Relaxed structures from a DFT study of an O vacancy near the interface of amorphous HfO2 on amorphous In2O3

They can include metastable forms and reference structures, such as a clean host or a free molecule. Learned potentials proposed many of the starting structures, and made any amorphous part.

A periodic cell (Hf80In104O315), relaxed in HSE06:
499
Lattice="11 11 0 -11 11 0 0 0 26.2338" pbc="T T T"
O -0.137 9.503 0.018
O -0.117 20.473 0.001
O 6.022 9.514 0.124
O -3.174 14.879 0.097
Hf 7.641 8.171 0.191
O -1.441 18.099 0.192
O -1.47 7.191 0.332
Hf -3.274 8.128 0.257
O -5.178 9.498 0.283
O -0.104 4.475 0.418
Hf -5.399 5.479 0.357
O 0.081 15.535 0.41
Hf -4.742 16.175 0.374
In 1.684 5.566 0.502
In 1.863 16.685 0.513
O 3.918 17.458 0.526
In 9.813 11.186 0.636
O -9.961 11.799 0.591
O 1.055 11.853 0.586
In -1.14 11.247 0.673
O 7.73 11.85 0.746
O -3.265 11.969 0.783
O 2.64 3.654 0.965
O 2.755 14.659 1.024
In 3.725 7.763 1.145
O 2.711 9.647 1.077
O -8.203 9.676 1.115
In 0.717 2.835 1.436
In -6.691 8.291 1.422
In 5.716 11.258 1.397
In -5.291 11.374 1.417
In 0.805 13.901 1.471
O 6.861 6.861 1.57
O -4.51 7.163 1.64
O 8.682 9.308 1.646
O 3.783 12.231 1.608
O -7.244 12.293 1.619
O -2.365 9.386 1.688
O -1.128 1.906 1.937
In -0.251 8.305 1.899
In -0.282 19.24 1.858
O 1.578 7.176 2.042
O -1.058 12.966 1.952
In 7.913 13.835 2.038
In -3.031 13.752 2.139
O 5.577 15.598 2.134
O -5.548 15.652 2.122
O 1.499 18.149 2.056
In -8.908 11.117 2.464
In 2.136 11.108 2.453
O 6.096 12.977 2.608
O -4.915 13.032 2.68
In 4.209 14.036 2.71
In -6.827 14.067 2.717
O -2.726 4.726 2.93
O 0.974 4.716 2.905
O 0.947 15.679 2.939
O 0.229 21.065 3.045
O 0.245 10.108 3.063
O -5.363 10.197 3.228
O -2.815 15.571 3.196
O 1.317 1.907 3.306
O 5.703 10.197 3.283
O 1.38 12.906 3.326
In -4.436 5.894 3.448
O -6.8 7.55 3.389
In -3.521 9.212 3.362
In 7.569 9.24 3.35
O 4.308 7.345 3.458
In -4.817 17.095 3.481
In -0.875 5.295 3.614
In -0.895 16.298 3.621
O -0.907 7.407 3.731
O -0.978 18.393 3.717
In 2.341 6.36 3.814
In 2.343 17.408 3.782
In -0.774 1.434 3.97
In -0.68 12.447 3.993
O -2.744 12.875 4.128
O 8.208 13.067 4.116
O 3.443 4.455 4.191
O 3.475 15.49 4.167
O -3.774 7.546 4.442
O 7.17 7.624 4.455
O -8.351 10.539 4.524
O 2.709 10.512 4.509
In -4.701 11.918 4.608
In 6.339 11.958 4.572
In 1.534 3.558 4.669
O -6.675 12.991 4.669
O 4.367 13.003 4.662
In 1.567 14.584 4.681
O -0.59 3.402 4.799
In 4.264 9.001 4.804
In -6.821 9.031 4.875
O 7.973 10.502 4.922
O -0.598 14.404 4.85
In 0.808 9.542 5.029
O -3.165 10.378 5.017
In 0.763 20.542 5.016
O 2.24 7.995 5.245
In -2.854 14.667 5.297
O 2.212 19.005 5.281
O -4.593 4.998 5.421
O -4.698 16.075 5.396
In -2.718 3.568 5.595
O 1.269 5.545 5.586
In -2.029 7.498 5.634
O 1.263 16.557 5.571
In -2.073 18.482 5.628
O -0.29 0.439 5.697
O -1.778 5.468 5.664
O -0.262 11.411 5.705
O -1.814 16.465 5.681
In -6.249 14.714 5.831
In 4.784 14.716 5.822
In 3.214 11.843 6.135
In -7.812 11.858 6.142
O -5.932 10.686 6.155
O 5.1 10.68 6.172
O -4.342 13.442 6.19
O 6.678 13.374 6.252
O 1.813 2.517 6.439
O -0.633 8.861 6.45
O 1.833 13.494 6.418
O -0.665 19.858 6.439
O -6.378 7.928 6.643
O 4.605 7.92 6.638
In -1.987 10.524 6.67
In 8.996 10.51 6.683
In -0.247 4.929 7.017
In 2.605 6.721 6.985
In -0.275 15.864 6.974
In 2.58 17.691 6.98
O 4.143 5.199 7.249
In -4.999 6.342 7.156
In 5.98 6.337 7.186
O -3.41 7.84 7.167
O 7.57 7.848 7.175
O 4.158 16.212 7.213
In 0.329 1.564 7.545
O -1.368 3.101 7.45
O -6.799 13.339 7.478
O 4.204 13.347 7.473
O -9.115 10.887 7.63
O 1.904 10.894 7.642
In 0.346 12.564 7.563
O -1.256 14.059 7.565
In -5.266 9.344 7.866
In 5.702 9.335 7.869
In -4.981 12.396 7.866
In 5.989 12.357 7.895
O 7.404 10.748 8.075
O -3.593 10.781 8.056
O 1.533 15.976 8.139
O 1.548 4.995 8.153
O -0.938 6.418 8.312
O -0.963 17.37 8.284
O -0.864 11.064 8.4
O 10.127 11.084 8.397
O 1.646 18.667 8.537
In 2.961 3.608 8.563
O -3.733 5.133 8.602
O 1.662 7.671 8.551
In 0.398 9.279 8.598
In 2.962 14.605 8.558
O -3.743 16.14 8.618
In 0.403 20.292 8.59
O -6.276 10.958 8.987
O 4.711 10.951 9.024
In -2.732 7.161 9.072
O -5.044 7.664 9.098
O 5.929 7.664 9.104
In -2.732 18.152 9.063
O 1.514 2.147 9.374
In -2.299 3.482 9.361
O 1.517 13.16 9.392
In -2.261 14.51 9.376
In -8.312 11.339 9.596
In 2.677 11.349 9.624
O -4.371 13.363 9.606
O 6.616 13.362 9.618
In 0.675 6.054 9.709
O -1.421 8.842 9.691
In 0.647 17.064 9.668
O -1.416 19.839 9.672
O -0.556 4.345 10.002
In -2.361 10.787 9.995
In 8.619 10.779 9.997
O -0.579 15.417 10.145
O 4.049 4.176 10.186
O 4.055 15.22 10.159
In -4.963 15.446 10.186
In 6.042 15.462 10.18
O -9.597 9.956 10.425
O 1.392 9.958 10.438
O -1.678 1.786 10.626
O -1.664 12.795 10.644
O -4.295 9.986 10.808
O 6.688 9.995 10.838
In -5.38 11.78 10.839
In 5.593 11.796 10.881
In 0.367 2.887 11.097
In 0.37 13.881 11.111
O -3.065 7.287 11.166
In -5.304 7.99 11.155
In 5.679 7.987 11.157
O -3.066 18.295 11.154
O -3.172 4.239 11.309
O -7.407 7.43 11.27
O 3.575 7.421 11.276
O -7.351 12.089 11.319
O 3.625 12.138 11.347
O -3.186 15.23 11.322
O 0.464 7.147 11.441
O 0.485 18.139 11.422
O 1.667 4.735 11.538
O 1.703 15.69 11.585
O -5.253 5.889 11.718
O 5.736 5.885 11.714
In -1.307 8.257 11.803
In -1.292 19.252 11.784
In 3.653 5.408 11.948
In 1.996 8.584 11.867
In 3.667 16.415 11.947
In 2.009 19.583 11.859
O -1.958 10.27 12.063
O 9.053 10.263 12.053
In -2.714 13.564 12.439
In 8.288 13.568 12.427
O -4.255 12.159 12.488
O 6.759 12.16 12.501
O 0.998 1.608 12.737
In -3.323 5.856 12.723
O 0.971 12.585 12.742
In -3.325 16.864 12.708
O -0.764 3.674 12.865
O -0.763 14.665 12.905
In 0.225 16.493 12.914
In 0.231 5.505 12.955
In -7.909 13.17 13.001
In 3.046 13.245 13.039
O -6.59 14.7 13.117
O 4.449 14.707 13.113
O -5.174 8.689 13.168
O 5.82 8.68 13.169
In -3.796 10.245 13.223
In 7.207 10.233 13.212
O 0.194 9.052 13.284
In -0.507 10.996 13.325
In 10.494 10.988 13.328
O 0.204 20.046 13.27
O -1.496 6.78 13.386
O -1.491 17.783 13.365
O -7.892 9.095 13.546
O 3.103 9.103 13.542
O -1.732 12.553 14.023
O 9.285 12.562 14.006
O 3.986 6.095 14.161
O -3.822 14.452 14.168
O 7.2 14.469 14.161
O 3.985 17.092 14.157
O 1.55 4.001 14.257
O 1.607 14.918 14.255
O -4.253 16.996 14.55
Hf 0.13 2.669 14.593
O -4.26 6.003 14.563
O -7.337 12.004 14.6
O 3.652 12.031 14.602
Hf 0.124 13.658 14.609
O 0.791 6.487 14.724
Hf -6.489 8.101 14.697
Hf 4.503 8.111 14.699
O -2.265 9.29 14.681
O 8.736 9.284 14.666
O 0.784 17.435 14.703
In -8.752 10.437 14.837
In 2.247 10.46 14.818
Hf -5.605 15.33 14.787
Hf 5.406 15.329 14.793
O 0.517 0.557 15.119
Hf -0.556 8.043 15.117
O -4.102 11.355 15.149
O 6.901 11.353 15.141
O 0.506 11.559 15.134
Hf -0.555 19.021 15.098
Hf 2.426 5.528 15.514
Hf 2.43 16.509 15.505
O -1.323 3.632 15.649
Hf -3.064 13.212 15.616
Hf 7.938 13.212 15.603
O 1.185 8.88 15.718
O -1.326 14.629 15.659
O 1.191 19.836 15.706
O -4.845 8.409 15.822
O 6.155 8.412 15.815
O 3.591 3.881 15.925
O 3.608 14.881 15.939
O -7.143 9.764 16.083
O 3.853 9.777 16.07
Hf -6.065 11.626 16.195
Hf 4.928 11.638 16.19
O -1.763 17.534 16.248
O -1.769 6.535 16.263
O 3.324 7.22 16.312
O -5.103 13.607 16.267
O 5.903 13.609 16.253
O 3.327 18.201 16.309
Hf -3.848 6.842 16.429
Hf -3.844 17.843 16.409
Hf -2.908 10.078 16.48
Hf 8.088 10.077 16.469
O 0.894 2.461 16.596
O -1.863 11.836 16.607
O 9.143 11.835 16.582
O 0.887 13.457 16.619
O -5.287 5.365 16.69
O -5.29 16.37 16.672
O -0.964 9.366 16.916
O -0.958 20.366 16.884
Hf -1.61 4.744 17.279
Hf -1.606 15.746 17.281
Hf 0.083 0.79 17.391
O 1.743 5.081 17.368
Hf 2.266 8.563 17.365
Hf 0.083 11.788 17.417
O 1.736 16.069 17.357
Hf 2.266 19.535 17.367
O -2.971 3.244 17.459
O -4.735 10.718 17.473
O 6.257 10.731 17.467
O -2.969 14.249 17.47
Hf 2.574 3.147 17.635
O -7.343 12.197 17.611
O 3.657 12.178 17.623
Hf 2.572 14.142 17.643
O 7.824 8.383 17.739
O -3.182 8.387 17.753
O -9.48 10.438 17.845
O 1.502 10.435 17.903
Hf -4.768 15.006 17.98
Hf 6.237 14.997 17.992
O 0.671 7.507 18.129
O 0.66 18.497 18.118
O -3.355 5.623 18.239
O -3.355 16.634 18.218
O 4.401 14.446 18.561
O -6.609 14.488 18.55
O -0.393 4.47 18.782
Hf -1.075 8.627 18.831
O 8.495 10.378 18.818
O -0.394 15.459 18.785
Hf -1.08 19.63 18.794
O 1.49 1.69 18.943
O -2.512 10.374 18.858
O -0.92 1.577 19.036
O 1.499 12.694 18.961
Hf -4.412 9.674 19.117
Hf 6.577 9.693 19.111
O -0.918 12.558 19.07
O -7.853 9.054 19.192
O 3.186 9.064 19.172
Hf -8.104 11.169 19.335
Hf 1.2 5.842 19.352
O -5.162 7.852 19.387
O 5.838 7.867 19.375
Hf 2.923 11.174 19.376
Hf 1.205 16.835 19.351
O 2.121 3.912 19.629
O 3.142 6.273 19.595
O 2.129 14.908 19.632
O 3.143 17.281 19.555
O -6.056 10.743 19.828
O -1.972 7.211 19.91
O 4.973 10.734 19.916
O -1.939 18.198 19.888
Hf 0.242 2.942 20.131
Hf 0.239 13.94 20.142
O -4.859 15.483 20.057
O 6.136 15.463 20.077
Hf -3.865 6.391 20.221
Hf -3.847 17.411 20.183
O -0.457 20.91 20.215
O -0.509 9.91 20.275
Hf 8.953 11.601 20.428
Hf -6.978 7.676 20.491
Hf 4.015 7.701 20.491
Hf -2.058 11.601 20.467
Hf -6.911 14.75 20.518
Hf 4.095 14.674 20.526
O 0.464 7.436 20.631
O -3.784 12.826 20.628
O 7.228 12.808 20.624
O 0.514 18.416 20.631
O -7.307 12.742 20.712
O 3.668 12.711 20.794
O 7.205 10.258 21.045
O -3.859 10.281 21.088
O 0.279 4.91 21.18
O -9.021 10.767 21.229
O 1.929 10.755 21.218
O 0.281 15.907 21.179
O -2.571 5.125 21.291
O -2.589 16.141 21.289
O -1.383 2.463 21.359
O 5.46 6.631 21.448
Hf -5.455 11.85 21.382
O -1.402 13.473 21.378
O -5.532 6.645 21.495
Hf 5.641 11.772 21.543
Hf 0.827 9.11 21.735
Hf 0.866 20.099 21.704
Hf -1.108 6.532 21.838
Hf -1.088 17.53 21.823
Hf -3.584 14.522 21.865
Hf 7.446 14.491 21.861
O 1.133 2.478 21.989
O 3.178 4.728 22.013
O -3.206 7.56 22.021
O 2.749 8.101 22.008
O 1.096 13.481 22.007
O 3.198 15.715 21.986
O -3.212 18.589 21.985
O 2.797 19.092 22.024
O -5.649 13.899 22.109
O 5.379 13.857 22.148
O -1.683 11.119 22.414
O 9.35 11.102 22.366
O -0.971 19.516 22.596
O -1.005 8.505 22.653
O 4.276 10.957 22.743
O -6.628 11.054 22.764
Hf -8.506 12.081 22.835
Hf 2.5 12.077 22.816
Hf -2.962 9.537 22.901
Hf 8.057 9.548 22.873
Hf 1.319 4.447 23.001
Hf 1.326 15.449 23.011
O -4.545 4.79 23.205
O 0.681 6.464 23.161
O -4.582 15.812 23.221
O 0.713 17.471 23.164
Hf -0.755 1.756 23.294
Hf 6.387 6.855 23.314
Hf -0.748 12.796 23.308
Hf -4.563 6.816 23.383
O -2.768 2.786 23.544
O 6.805 11.326 23.522
O -4.883 8.836 23.598
O 6.136 8.871 23.553
O -2.842 13.771 23.552
Hf 4.435 15.391 23.628
Hf 4.412 4.445 23.68
O 1.113 9.025 23.842
O -4.069 11.199 23.779
O -10.155 11.609 23.828
O 0.831 11.601 23.818
O -7.971 13.831 23.847
O 3.007 13.824 23.827
O 1.161 20.053 23.8
O -1.72 6.233 23.935
O 4.463 6.501 23.866
O -1.697 17.273 23.862
O 4.532 17.434 23.945
O -0.216 3.623 23.997
Hf 2.564 7.329 23.965
O -0.253 14.674 24.003
Hf 2.615 18.316 23.981
O 2.477 5.232 24.541
O 2.496 16.223 24.515
Hf -5.962 10.299 24.573
Hf 5.036 10.288 24.565
Hf -0.551 7.858 24.708
Hf -0.518 18.897 24.659
O -2.441 8.948 24.804
O 8.61 8.988 24.762
O -7.474 8.925 24.893
O 3.479 8.937 24.877
O -7.847 11.431 24.881
O 3.151 11.453 24.872
O 9.38 12.096 25.029
O -1.587 12.173 25.084
Hf -3.551 12.662 25.067
Hf 7.44 12.718 25.115
In -1.632 4.628 25.266
O -4.138 17.619 25.306
O -4.118 6.567 25.415
In -1.461 15.878 25.375
Hf 1.758 10.15 25.544
O 4.978 14.9 25.519
O 1.24 7.302 25.614
Hf -9.211 10.083 25.561
O 5.486 12.127 25.603
O -5.526 12.176 25.624
O -5.998 14.978 25.571
O 1.301 18.378 25.587
In 3.582 13.238 25.898
In -7.436 13.259 25.892
O -3.184 3.558 26.187
